Relaxed structures from a DFT study of the reaction Si-H* + SiMe3(NMe2) → Si-SiMe3* + HNMe2 (ligand exchange on a hydrogen-ended surface) on 4H-SiC(0001), with one H on each top Si atom

They can include metastable forms and reference structures, such as a clean host or a free molecule. Learned potentials proposed many of the starting structures, and made any amorphous part.

A slab (C53H39NSi49), relaxed in r2SCAN+rVV10 with the first 36 atoms held:
142
Lattice="10.6518 0 0 -5.3259 9.2248 0 0 0 30" pbc="T T F"
H 0 0 6
H 5.326 0 6
H 2.663 1.537 6
H 7.989 1.537 6
H 0 3.075 6
H 5.326 3.075 6
H -2.663 4.612 6
H 2.663 4.612 6
H 0 6.15 6
H 5.326 6.15 6
H -2.663 7.687 6
H 2.663 7.687 6
C 0 0 7.098
C 5.326 0 7.098
C 2.663 1.537 7.098
C 7.989 1.537 7.098
C 0 3.075 7.098
C 5.326 3.075 7.098
C -2.663 4.612 7.098
C 2.663 4.612 7.098
C 0 6.15 7.098
C 5.326 6.15 7.098
C -2.663 7.687 7.098
C 2.663 7.687 7.098
Si 3.551 0 7.729
Si 8.877 0 7.729
Si 0.888 1.537 7.729
Si 6.214 1.537 7.729
Si -1.775 3.075 7.729
Si 3.551 3.075 7.729
Si 0.888 4.612 7.729
Si 6.213 4.612 7.729
Si -1.775 6.15 7.729
Si 3.551 6.15 7.729
Si -4.438 7.687 7.729
Si 0.888 7.687 7.729
C 3.551 0 9.617
C 8.877 0 9.616
C 0.888 1.537 9.616
C 6.214 1.538 9.617
C -1.775 3.075 9.617
C 3.551 3.075 9.617
C 0.888 4.612 9.617
C 6.213 4.612 9.617
C -1.775 6.15 9.617
C 3.551 6.15 9.617
C -4.438 7.687 9.617
C 0.888 7.687 9.616
Si 0 0 10.245
Si 5.326 0 10.245
Si 2.663 1.537 10.245
Si 7.989 1.538 10.245
Si 0 3.075 10.245
Si 5.326 3.075 10.246
Si -2.663 4.613 10.246
Si 2.663 4.612 10.246
Si 0 6.15 10.245
Si 5.326 6.15 10.246
Si -2.663 7.687 10.246
Si 2.663 7.687 10.245
C 0 0 12.129
C 5.326 0 12.128
C 2.663 1.537 12.129
C 7.989 1.538 12.129
C 0 3.075 12.128
C 5.326 3.075 12.129
C -2.663 4.613 12.129
C 2.663 4.612 12.129
C 0 6.15 12.129
C 5.326 6.15 12.13
C -2.663 7.687 12.129
C 2.663 7.687 12.129
Si 1.775 0 12.763
Si 7.101 0 12.762
Si -0.887 1.538 12.763
Si 4.438 1.538 12.764
Si 1.775 3.075 12.763
Si 7.101 3.075 12.764
Si -0.888 4.612 12.764
Si 4.438 4.612 12.765
Si -3.55 6.15 12.765
Si 1.775 6.15 12.763
Si -0.887 7.687 12.763
Si 4.438 7.687 12.763
C 1.775 0.001 14.656
C 7.101 0 14.655
C -0.887 1.538 14.655
C 4.438 1.538 14.655
C 1.775 3.075 14.655
C 7.101 3.075 14.655
C -0.887 4.612 14.655
C 4.438 4.612 14.658
C -3.55 6.15 14.658
C 1.775 6.151 14.656
C -0.887 7.687 14.655
C 4.438 7.688 14.655
Si 0 0 15.272
Si 5.326 0 15.271
Si 2.663 1.538 15.272
Si 7.988 1.538 15.268
Si 0 3.075 15.272
Si 5.327 3.074 15.277
Si -2.662 4.611 15.277
Si 2.661 4.612 15.271
Si -0.001 6.15 15.272
Si 5.326 6.15 15.273
Si -2.662 7.689 15.271
Si 2.663 7.688 15.272
H -0.001 0 16.763
H 5.326 -0.001 16.763
H 2.663 1.54 16.763
H 7.99 1.534 16.757
H 0 3.075 16.763
H 5.333 3.071 16.766
H 2.653 4.612 16.761
H 7.99 4.604 16.766
H -0.002 6.151 16.764
H 5.323 6.157 16.763
H -2.657 7.697 16.761
H 2.663 7.688 16.763
H 4.306 4.563 18.477
H -3.434 6.232 18.471
H 6.677 1.365 18.733
H 8.768 2.544 18.745
H 5.22 2.131 19.366
N 6.943 3.331 19.418
H -1.792 4.189 19.375
C 6.297 2.034 19.513
C 8.386 3.216 19.521
C -3.599 6.25 19.55
C 4.378 4.727 19.554
H 3.921 5.696 19.772
H 6.459 7.138 19.78
H -2.629 6.374 20.036
H 3.774 3.965 20.052
Si 6.158 4.713 20.125
H 6.469 1.537 20.482
H 8.719 2.816 20.493
C 6.185 4.669 22.001
H 5.672 3.785 22.387
H 7.208 4.653 22.386
H 5.689 5.546 22.426

A slab (C53H39NSi49), relaxed in r2SCAN+rVV10 with the first 36 atoms held:
142
Lattice="10.6518 0 0 -5.3259 9.2248 0 0 0 30" pbc="T T F"
H 0 0 6
H 5.326 0 6
H 2.663 1.537 6
H 7.989 1.537 6
H 0 3.075 6
H 5.326 3.075 6
H -2.663 4.612 6
H 2.663 4.612 6
H 0 6.15 6
H 5.326 6.15 6
H -2.663 7.687 6
H 2.663 7.687 6
C 0 0 7.098
C 5.326 0 7.098
C 2.663 1.537 7.098
C 7.989 1.537 7.098
C 0 3.075 7.098
C 5.326 3.075 7.098
C -2.663 4.612 7.098
C 2.663 4.612 7.098
C 0 6.15 7.098
C 5.326 6.15 7.098
C -2.663 7.687 7.098
C 2.663 7.687 7.098
Si 3.551 0 7.729
Si 8.877 0 7.729
Si 0.888 1.537 7.729
Si 6.214 1.537 7.729
Si -1.775 3.075 7.729
Si 3.551 3.075 7.729
Si 0.888 4.612 7.729
Si 6.213 4.612 7.729
Si -1.775 6.15 7.729
Si 3.551 6.15 7.729
Si -4.438 7.687 7.729
Si 0.888 7.687 7.729
C 3.551 0 9.616
C 8.876 0 9.617
C 0.888 1.537 9.617
C 6.214 1.537 9.616
C -1.775 3.075 9.617
C 3.551 3.075 9.616
C 0.888 4.612 9.616
C 6.214 4.612 9.617
C -1.775 6.15 9.616
C 3.551 6.15 9.616
C -4.438 7.687 9.616
C 0.888 7.687 9.617
Si 0 0 10.246
Si 5.326 0 10.246
Si 2.663 1.537 10.246
Si 7.989 1.537 10.246
Si 0 3.075 10.246
Si 5.326 3.075 10.245
Si -2.663 4.612 10.245
Si 2.663 4.612 10.245
Si 0 6.15 10.246
Si 5.326 6.15 10.245
Si -2.663 7.687 10.245
Si 2.663 7.687 10.246
C 0 0 12.129
C 5.326 0 12.129
C 2.663 1.537 12.129
C 7.989 1.537 12.129
C 0 3.075 12.129
C 5.326 3.075 12.129
C -2.663 4.612 12.129
C 2.663 4.612 12.129
C 0 6.15 12.129
C 5.326 6.15 12.128
C -2.663 7.687 12.128
C 2.663 7.687 12.129
Si 1.775 0 12.763
Si 7.101 0 12.764
Si -0.888 1.538 12.764
Si 4.438 1.537 12.763
Si 1.776 3.075 12.764
Si 7.101 3.075 12.764
Si -0.887 4.612 12.763
Si 4.438 4.612 12.763
Si -3.55 6.15 12.763
Si 1.775 6.149 12.764
Si -0.888 7.687 12.763
Si 4.438 7.687 12.763
C 1.775 -0.001 14.655
C 7.101 0 14.657
C -0.888 1.538 14.657
C 4.438 1.537 14.656
C 1.776 3.075 14.656
C 7.101 3.075 14.657
C -0.887 4.612 14.655
C 4.438 4.612 14.653
C -3.55 6.149 14.654
C 1.775 6.149 14.655
C -0.888 7.688 14.656
C 4.438 7.687 14.656
Si 0 0 15.271
Si 5.326 0 15.272
Si 2.663 1.537 15.271
Si 7.989 1.537 15.274
Si 0.001 3.075 15.273
Si 5.325 3.076 15.272
Si -2.662 4.612 15.271
Si 2.664 4.613 15.277
Si 5.326 6.149 15.27
Si 0 6.15 15.271
Si -2.664 7.686 15.272
Si 2.662 7.686 15.273
H 0.002 0.003 16.762
H 5.325 0 16.764
H 2.663 1.531 16.762
H 7.989 1.537 16.765
H 0.003 3.077 16.765
H 5.322 3.076 16.763
H -2.659 4.613 16.761
H 2.678 4.62 16.764
H 5.326 6.147 16.758
H -0.005 6.152 16.761
H -2.667 7.684 16.764
H 2.659 7.685 16.764
H 6.228 4.745 18.525
H 4.528 7.626 18.497
H 2.544 3.139 18.678
H 1.333 5.193 18.677
H 4.182 3.061 19.331
N 3.286 4.961 19.405
H 2.042 6.653 19.373
C 3.2 3.514 19.473
C 1.972 5.57 19.485
C 6.205 4.898 19.606
C 4.64 7.549 19.58
H 7.077 5.501 19.874
H 5.586 8.026 19.85
H 3.84 8.133 20.042
H 6.325 3.925 20.087
Si 4.639 5.767 20.143
H 2.787 3.153 20.43
H 1.456 5.355 20.435
C 4.545 5.729 22.016
H 4.538 4.702 22.392
H 3.637 6.219 22.378
H 5.397 6.239 22.472

A slab (C53H39NSi49), relaxed in r2SCAN+rVV10 with the first 36 atoms held:
142
Lattice="10.6518 0 0 -5.3259 9.2248 0 0 0 30" pbc="T T F"
H 0 0 6
H 5.326 0 6
H 2.663 1.537 6
H 7.989 1.537 6
H 0 3.075 6
H 5.326 3.075 6
H -2.663 4.612 6
H 2.663 4.612 6
H 0 6.15 6
H 5.326 6.15 6
H -2.663 7.687 6
H 2.663 7.687 6
C 0 0 7.098
C 5.326 0 7.098
C 2.663 1.537 7.098
C 7.989 1.537 7.098
C 0 3.075 7.098
C 5.326 3.075 7.098
C -2.663 4.612 7.098
C 2.663 4.612 7.098
C 0 6.15 7.098
C 5.326 6.15 7.098
C -2.663 7.687 7.098
C 2.663 7.687 7.098
Si 3.551 0 7.729
Si 8.876 0 7.729
Si 0.888 1.537 7.729
Si 6.214 1.537 7.729
Si -1.775 3.075 7.729
Si 3.551 3.075 7.729
Si 0.888 4.612 7.729
Si 6.214 4.612 7.729
Si -1.775 6.15 7.729
Si 3.551 6.15 7.729
Si -4.438 7.687 7.729
Si 0.888 7.687 7.729
C 3.551 0 9.617
C 8.877 0 9.617
C 0.888 1.537 9.617
C 6.214 1.537 9.617
C -1.775 3.075 9.617
C 3.551 3.075 9.617
C 0.888 4.612 9.617
C 6.214 4.612 9.617
C -1.775 6.15 9.617
C 3.551 6.15 9.617
C -4.438 7.687 9.617
C 0.888 7.687 9.617
Si 0 0 10.245
Si 5.326 0 10.246
Si 2.663 1.537 10.246
Si 7.989 1.537 10.246
Si 0 3.075 10.246
Si 5.326 3.075 10.246
Si -2.663 4.612 10.246
Si 2.663 4.612 10.246
Si 0 6.15 10.246
Si 5.326 6.15 10.246
Si -2.663 7.687 10.246
Si 2.663 7.687 10.246
C 0 0 12.129
C 5.326 0 12.129
C 2.663 1.537 12.129
C 7.989 1.537 12.13
C 0 3.075 12.13
C 5.326 3.075 12.129
C -2.662 4.612 12.129
C 2.663 4.612 12.129
C 0 6.15 12.13
C 5.327 6.15 12.129
C -2.662 7.687 12.13
C 2.663 7.687 12.129
Si 1.775 0 12.763
Si 7.101 0 12.764
Si -0.887 1.537 12.764
Si 4.439 1.537 12.764
Si 1.776 3.075 12.764
Si 7.102 3.075 12.764
Si -0.887 4.612 12.765
Si 4.439 4.612 12.763
Si -3.55 6.149 12.764
Si 1.776 6.149 12.764
Si -0.887 7.687 12.764
Si 4.439 7.687 12.763
C 1.775 -0.001 14.655
C 7.101 0 14.656
C -0.886 1.537 14.656
C 4.438 1.538 14.656
C 1.776 3.075 14.656
C 7.102 3.074 14.656
C -0.887 4.612 14.657
C 4.439 4.612 14.653
C -3.55 6.149 14.657
C 1.776 6.149 14.657
C -0.886 7.687 14.657
C 4.438 7.687 14.655
Si 5.326 0.002 15.273
Si 2.663 1.537 15.271
Si 7.99 1.537 15.271
Si 0.001 3.075 15.273
Si 5.326 3.076 15.277
Si -2.663 4.611 15.274
Si 2.665 4.612 15.273
Si 0 6.15 15.274
Si 5.325 6.149 15.271
Si -2.662 7.688 15.272
Si 2.663 7.688 15.272
Si -5.325 9.223 15.272
H 5.326 0.004 16.765
H 2.657 1.533 16.761
H 7.995 1.534 16.762
H 0.001 3.074 16.764
H 5.325 3.092 16.764
H 2.667 4.609 16.764
H 7.99 4.607 16.765
H 0 6.15 16.765
H 5.323 6.148 16.759
H -2.661 7.693 16.762
H 2.663 7.691 16.763
H 5.327 9.22 16.764
H 7.011 6.213 18.49
H 6.488 2.169 18.638
H 3.708 6.234 18.565
H 4.1 2.236 18.651
H 7.426 3.493 19.331
H 3.245 3.611 19.356
N 5.342 3.755 19.393
C 6.516 2.904 19.451
C 4.123 2.972 19.465
C 6.935 6.206 19.579
C 3.861 6.267 19.645
H -3.737 7.246 19.917
H 3.96 7.317 19.934
H -2.805 5.756 19.976
H 2.958 5.884 20.125
Si 5.392 5.32 20.15
H 6.59 2.341 20.396
H 4.027 2.412 20.41
C 5.432 5.198 22.022
H 4.549 4.679 22.406
H 6.313 4.65 22.367
H 5.459 6.187 22.487

A slab (C51H32Si49), relaxed in r2SCAN+rVV10 with the first 36 atoms held:
132
Lattice="10.6518 0 0 -5.3259 9.2248 0 0 0 30" pbc="T T F"
H 0 0 6
H 5.326 0 6
H 2.663 1.537 6
H 7.989 1.537 6
H 0 3.075 6
H 5.326 3.075 6
H -2.663 4.612 6
H 2.663 4.612 6
H 0 6.15 6
H 5.326 6.15 6
H -2.663 7.687 6
H 2.663 7.687 6
C 0 0 7.098
C 5.326 0 7.098
C 2.663 1.537 7.098
C 7.989 1.537 7.098
C 0 3.075 7.098
C 5.326 3.075 7.098
C -2.663 4.612 7.098
C 2.663 4.612 7.098
C 0 6.15 7.098
C 5.326 6.15 7.098
C -2.663 7.687 7.098
C 2.663 7.687 7.098
Si 3.551 0 7.729
Si 8.877 0 7.729
Si 0.888 1.537 7.729
Si 6.214 1.537 7.729
Si -1.775 3.075 7.729
Si 3.551 3.075 7.729
Si 0.888 4.612 7.729
Si 6.213 4.612 7.729
Si -1.775 6.15 7.729
Si 3.551 6.15 7.729
Si -4.438 7.687 7.729
Si 0.888 7.687 7.729
C 8.876 0 9.616
C 0.885 1.536 9.617
C 6.213 1.54 9.615
C -1.775 3.078 9.617
C 3.551 3.075 9.616
C 0.89 4.611 9.617
C 6.213 4.614 9.619
C 3.552 6.149 9.619
C -1.775 6.15 9.616
C 0.89 7.687 9.615
C 6.212 7.686 9.619
C -1.777 9.223 9.615
Si 5.326 0 10.237
Si 2.661 1.537 10.241
Si 7.989 1.539 10.242
Si 0 3.075 10.244
Si 5.325 3.078 10.247
Si -2.664 4.616 10.248
Si 2.667 4.612 10.248
Si 0.001 6.148 10.241
Si -2.665 7.685 10.247
Si 2.666 7.687 10.247
Si 5.323 9.222 10.248
Si 5.326 6.15 10.254
C 5.326 0 12.114
C 2.66 1.538 12.121
C 7.991 1.54 12.121
C 0 3.075 12.128
C 5.325 3.079 12.133
C -2.665 4.618 12.134
C 2.669 4.612 12.134
C 0.001 6.147 12.121
C 5.326 6.15 12.142
C -2.666 7.684 12.133
C 2.667 7.686 12.133
C 5.323 9.22 12.134
Si 7.1 0.004 12.748
Si 4.435 1.535 12.748
Si -0.884 7.686 12.748
Si 1.774 0.001 12.758
Si -0.887 1.537 12.761
Si 1.776 3.076 12.76
Si 7.103 3.075 12.758
Si -0.889 4.613 12.761
Si 4.443 4.619 12.787
Si 1.775 6.148 12.758
Si 7.093 6.151 12.787
Si 4.441 7.68 12.787
C 1.774 0.003 14.646
C 7.096 0.01 14.63
C 4.432 1.529 14.63
C 7.105 3.075 14.646
C 1.773 6.147 14.645
C -0.877 7.687 14.631
C -0.888 1.538 14.654
C 1.775 3.075 14.653
C -0.887 4.612 14.654
C 4.444 4.615 14.695
C 7.096 6.154 14.695
C 4.438 7.68 14.695
Si 5.326 0.001 15.25
Si 0.003 0.003 15.272
Si 2.665 1.536 15.26
Si 7.987 1.537 15.26
Si 0 3.075 15.268
Si 5.328 3.053 15.253
Si -2.661 4.608 15.272
Si 2.658 4.613 15.272
Si 0 6.152 15.26
Si -2.644 7.7 15.253
Si 2.643 7.697 15.253
Si 5.326 6.15 15.419
H 5.326 0.001 16.741
H 5.349 2.951 16.725
H 2.544 7.73 16.725
H -2.567 7.769 16.725
H 0.029 0.031 16.764
H 2.676 1.536 16.752
H 7.979 1.527 16.753
H 0.001 3.076 16.76
H 2.62 4.621 16.764
H 8.003 4.572 16.764
H -0.005 6.163 16.753
Si 5.325 6.149 17.913
H 4.294 3.889 18.407
H -2.855 6.386 18.41
H 3.884 8.171 18.41
H 2.943 6.679 18.547
H -3.677 7.946 18.549
H 6.056 3.822 18.552
C 5.178 4.449 18.708
C -3.782 6.873 18.709
C 3.925 7.124 18.708
H 5.097 4.649 19.782
H 6.735 6.707 19.783
H 4.135 7.09 19.782

A slab (C51H32Si49), relaxed in r2SCAN+rVV10 with the first 36 atoms held:
132
Lattice="10.6518 0 0 -5.3259 9.2248 0 0 0 30" pbc="T T F"
H 0 0 6
H 5.326 0 6
H 2.663 1.537 6
H 7.989 1.537 6
H 0 3.075 6
H 5.326 3.075 6
H -2.663 4.612 6
H 2.663 4.612 6
H 0 6.15 6
H 5.326 6.15 6
H -2.663 7.687 6
H 2.663 7.687 6
C 0 0 7.098
C 5.326 0 7.098
C 2.663 1.537 7.098
C 7.989 1.537 7.098
C 0 3.075 7.098
C 5.326 3.075 7.098
C -2.663 4.612 7.098
C 2.663 4.612 7.098
C 0 6.15 7.098
C 5.326 6.15 7.098
C -2.663 7.687 7.098
C 2.663 7.687 7.098
Si 3.551 0 7.729
Si 8.877 0 7.729
Si 0.888 1.537 7.729
Si 6.214 1.537 7.729
Si -1.775 3.075 7.729
Si 3.551 3.075 7.729
Si 0.888 4.612 7.729
Si 6.213 4.612 7.729
Si -1.775 6.15 7.729
Si 3.551 6.15 7.729
Si -4.438 7.687 7.729
Si 0.888 7.687 7.729
C 8.876 0 9.616
C 0.885 1.536 9.616
C 6.213 1.54 9.615
C -1.776 3.078 9.616
C 3.551 3.075 9.616
C 0.89 4.611 9.616
C 6.213 4.614 9.619
C 3.552 6.149 9.619
C -1.775 6.15 9.616
C 0.89 7.686 9.615
C 6.212 7.686 9.619
C -1.777 9.223 9.615
Si 5.326 0 10.237
Si 2.661 1.537 10.241
Si 7.99 1.539 10.241
Si 0 3.075 10.244
Si 5.325 3.078 10.247
Si -2.664 4.616 10.248
Si 2.667 4.612 10.248
Si 0.001 6.148 10.241
Si -2.665 7.685 10.248
Si 2.666 7.686 10.247
Si 5.324 9.222 10.248
Si 5.326 6.15 10.254
C 5.326 0 12.113
C 2.66 1.538 12.121
C 7.991 1.54 12.121
C 0 3.075 12.128
C 5.325 3.079 12.133
C -2.666 4.618 12.134
C 2.669 4.612 12.134
C 0.001 6.147 12.121
C 5.326 6.15 12.143
C -2.666 7.684 12.133
C 2.667 7.686 12.133
C 5.323 9.22 12.134
Si 7.1 0.004 12.748
Si 4.436 1.535 12.748
Si -0.884 7.686 12.748
Si 1.774 0.001 12.758
Si -0.887 1.536 12.761
Si 1.776 3.075 12.761
Si 7.103 3.075 12.758
Si -0.889 4.613 12.761
Si 4.443 4.619 12.788
Si 1.775 6.148 12.758
Si 7.093 6.151 12.788
Si 4.441 7.68 12.788
C 1.774 0.003 14.646
C 7.096 0.01 14.63
C 4.432 1.528 14.63
C 7.105 3.074 14.646
C 1.773 6.147 14.646
C -0.877 7.686 14.63
C -0.888 1.538 14.653
C 1.775 3.075 14.653
C -0.888 4.612 14.653
C 4.445 4.615 14.696
C 7.095 6.154 14.696
C 4.438 7.68 14.696
Si 5.326 0 15.25
Si 0.003 0.004 15.273
Si 2.665 1.536 15.26
Si 7.987 1.536 15.26
Si 0 3.075 15.267
Si 5.328 3.052 15.253
Si -2.661 4.608 15.273
Si 2.658 4.613 15.273
Si 0 6.152 15.26
Si -2.645 7.7 15.253
Si 2.643 7.697 15.253
Si 5.326 6.15 15.42
H 5.326 0 16.741
H 5.349 2.95 16.725
H 2.544 7.731 16.725
H -2.566 7.769 16.726
H 0.029 0.032 16.765
H 2.679 1.539 16.752
H 7.983 1.522 16.752
H 0 3.075 16.758
H 2.621 4.621 16.765
H 8.002 4.571 16.765
H -0.01 6.162 16.752
Si 5.325 6.149 17.916
H 4.29 3.89 18.415
H -2.856 6.379 18.416
H 3.887 8.173 18.419
H 2.943 6.683 18.549
H 6.052 3.819 18.552
H -3.672 7.943 18.553
C 5.177 4.449 18.712
C -3.782 6.87 18.713
C 3.926 7.125 18.713
H 5.102 4.649 19.786
H 6.734 6.705 19.788
H 4.135 7.086 19.787

A slab (C51H32Si49), relaxed in r2SCAN+rVV10 with the first 36 atoms held:
132
Lattice="10.6518 0 0 -5.3259 9.2248 0 0 0 30" pbc="T T F"
H 0 0 6
H 5.326 0 6
H 2.663 1.537 6
H 7.989 1.537 6
H 0 3.075 6
H 5.326 3.075 6
H -2.663 4.612 6
H 2.663 4.612 6
H 0 6.15 6
H 5.326 6.15 6
H -2.663 7.687 6
H 2.663 7.687 6
C 0 0 7.098
C 5.326 0 7.098
C 2.663 1.537 7.098
C 7.989 1.537 7.098
C 0 3.075 7.098
C 5.326 3.075 7.098
C -2.663 4.612 7.098
C 2.663 4.612 7.098
C 0 6.15 7.098
C 5.326 6.15 7.098
C -2.663 7.687 7.098
C 2.663 7.687 7.098
Si 3.551 0 7.729
Si 8.877 0 7.729
Si 0.888 1.537 7.729
Si 6.214 1.537 7.729
Si -1.775 3.075 7.729
Si 3.551 3.075 7.729
Si 0.888 4.612 7.729
Si 6.213 4.612 7.729
Si -1.775 6.15 7.729
Si 3.551 6.15 7.729
Si -4.438 7.687 7.729
Si 0.888 7.687 7.729
C 8.876 0 9.616
C 0.885 1.536 9.616
C 6.213 1.54 9.615
C -1.776 3.078 9.616
C 3.551 3.075 9.616
C 0.89 4.611 9.617
C 6.213 4.614 9.618
C 3.552 6.149 9.618
C -1.775 6.15 9.616
C 0.89 7.686 9.615
C 6.212 7.686 9.618
C -1.777 9.223 9.615
Si 5.326 0 10.237
Si 2.661 1.537 10.241
Si 7.99 1.539 10.241
Si 0 3.075 10.244
Si 5.325 3.078 10.247
Si -2.664 4.616 10.248
Si 2.667 4.612 10.248
Si 0.001 6.148 10.242
Si -2.665 7.685 10.247
Si 2.666 7.686 10.248
Si 5.324 9.222 10.248
Si 5.326 6.15 10.253
C 5.326 0 12.113
C 2.659 1.538 12.121
C 7.991 1.54 12.121
C 0 3.075 12.128
C 5.325 3.079 12.133
C -2.666 4.617 12.134
C 2.669 4.612 12.134
C 0.002 6.147 12.122
C 5.326 6.15 12.141
C -2.666 7.684 12.133
C 2.667 7.686 12.133
C 5.323 9.22 12.134
Si 7.1 0.004 12.748
Si 4.435 1.534 12.747
Si -0.884 7.686 12.748
Si 1.774 0.001 12.759
Si -0.888 1.536 12.761
Si 1.776 3.075 12.761
Si 7.103 3.076 12.759
Si -0.888 4.613 12.761
Si 4.443 4.619 12.787
Si 1.775 6.148 12.759
Si 7.093 6.151 12.787
Si 4.441 7.68 12.787
C 1.773 0.002 14.648
C 7.096 0.01 14.629
C 4.431 1.528 14.629
C 7.104 3.075 14.648
C 1.774 6.147 14.649
C -0.876 7.686 14.63
C -0.888 1.538 14.653
C 1.775 3.074 14.653
C -0.887 4.612 14.653
C 4.445 4.615 14.693
C 7.095 6.154 14.693
C 4.438 7.68 14.694
Si 5.326 0 15.249
Si 0.001 0.003 15.273
Si 2.665 1.536 15.26
Si 7.987 1.536 15.26
Si 0 3.075 15.268
Si 5.326 3.052 15.252
Si -2.66 4.61 15.273
Si 2.66 4.611 15.273
Si 0 6.152 15.261
Si -2.644 7.698 15.253
Si 2.644 7.699 15.253
Si 5.326 6.149 15.419
H 5.326 0 16.74
H 5.337 2.948 16.723
H 2.55 7.741 16.725
H -2.562 7.76 16.725
H 0.016 0.03 16.765
H 2.679 1.538 16.753
H 7.981 1.526 16.753
H 0.001 3.074 16.759
H -2.646 4.583 16.765
H 2.63 4.611 16.765
H -0.008 6.162 16.753
Si 5.325 6.145 17.913
H 4.461 3.841 18.483
H 6.231 3.852 18.474
H 2.887 6.504 18.47
H -2.898 6.557 18.475
H 3.76 8.044 18.491
H -3.803 8.078 18.491
C 5.343 4.44 18.708
C -3.859 7.012 18.712
C 3.838 6.979 18.71
H 5.347 4.635 19.786
H 4.003 6.871 19.787
H 6.628 6.903 19.79

A slab (C51H32Si49), relaxed in r2SCAN+rVV10 with the first 36 atoms held:
132
Lattice="10.6518 0 0 -5.3259 9.2248 0 0 0 30" pbc="T T F"
H 0 0 6
H 5.326 0 6
H 2.663 1.537 6
H 7.989 1.537 6
H 0 3.075 6
H 5.326 3.075 6
H -2.663 4.612 6
H 2.663 4.612 6
H 0 6.15 6
H 5.326 6.15 6
H -2.663 7.687 6
H 2.663 7.687 6
C 0 0 7.098
C 5.326 0 7.098
C 2.663 1.537 7.098
C 7.989 1.537 7.098
C 0 3.075 7.098
C 5.326 3.075 7.098
C -2.663 4.612 7.098
C 2.663 4.612 7.098
C 0 6.15 7.098
C 5.326 6.15 7.098
C -2.663 7.687 7.098
C 2.663 7.687 7.098
Si 3.551 0 7.729
Si 8.876 0 7.729
Si 0.888 1.537 7.729
Si 6.214 1.537 7.729
Si -1.775 3.075 7.729
Si 3.551 3.075 7.729
Si 0.888 4.612 7.729
Si 6.214 4.612 7.729
Si -1.775 6.15 7.729
Si 3.551 6.15 7.729
Si -4.438 7.687 7.729
Si 0.888 7.687 7.729
C 8.876 0 9.616
C 0.885 1.536 9.617
C 6.214 1.54 9.615
C -1.775 3.078 9.617
C 3.551 3.075 9.616
C 0.89 4.611 9.617
C 6.213 4.614 9.619
C 3.553 6.149 9.619
C -1.775 6.15 9.616
C 0.89 7.686 9.615
C 6.212 7.686 9.619
C -1.777 9.223 9.616
Si 5.326 0 10.238
Si 2.661 1.537 10.241
Si 7.99 1.539 10.242
Si 0 3.075 10.245
Si 5.325 3.078 10.248
Si -2.664 4.616 10.249
Si 2.667 4.612 10.248
Si 0.001 6.148 10.242
Si -2.665 7.685 10.248
Si 2.666 7.686 10.248
Si 5.324 9.222 10.249
Si 5.326 6.15 10.254
C 5.326 0 12.114
C 2.66 1.538 12.121
C 7.991 1.54 12.122
C 0 3.075 12.128
C 5.325 3.079 12.133
C -2.665 4.617 12.134
C 2.669 4.612 12.134
C 0.001 6.146 12.122
C 5.326 6.15 12.142
C -2.665 7.684 12.133
C 2.667 7.686 12.133
C 5.323 9.22 12.134
Si 7.1 0.004 12.748
Si 4.436 1.534 12.748
Si -0.883 7.686 12.748
Si 1.774 0.001 12.758
Si -0.887 1.536 12.761
Si 1.776 3.075 12.761
Si 7.103 3.075 12.759
Si -0.888 4.612 12.761
Si 4.443 4.618 12.788
Si 1.775 6.148 12.758
Si 7.094 6.151 12.787
Si 4.442 7.679 12.787
C 1.774 0.002 14.646
C 7.097 0.01 14.63
C 4.432 1.528 14.63
C 7.105 3.075 14.647
C 1.774 6.147 14.646
C -0.876 7.686 14.63
C -0.888 1.538 14.654
C 1.775 3.074 14.654
C -0.887 4.612 14.654
C 4.445 4.615 14.694
C 7.096 6.154 14.695
C 4.438 7.68 14.694
Si 0.002 0.003 15.273
Si 5.326 0 15.25
Si 2.665 1.536 15.261
Si 7.987 1.536 15.261
Si 0 3.075 15.269
Si 5.327 3.053 15.253
Si -2.66 4.609 15.273
Si 2.659 4.612 15.272
Si 0 6.152 15.26
Si -2.644 7.699 15.253
Si 2.643 7.697 15.253
Si 5.326 6.15 15.419
H 5.326 0 16.741
H 5.346 2.951 16.725
H 2.545 7.732 16.725
H -2.564 7.767 16.725
H 0.026 0.03 16.765
H 2.676 1.535 16.753
H 7.98 1.526 16.753
H 0 3.075 16.76
H 2.624 4.618 16.764
H 8.004 4.575 16.765
H -0.006 6.163 16.753
Si 5.326 6.151 17.913
H 4.341 3.878 18.43
H -2.865 6.43 18.431
H 3.85 8.141 18.429
H 6.106 3.832 18.528
H 2.927 6.636 18.53
H -3.705 7.984 18.525
C 5.226 4.448 18.709
C -3.801 6.914 18.708
C 3.901 7.089 18.709
H 5.172 4.645 19.785
H 6.708 6.771 19.785
H 4.1 7.039 19.785
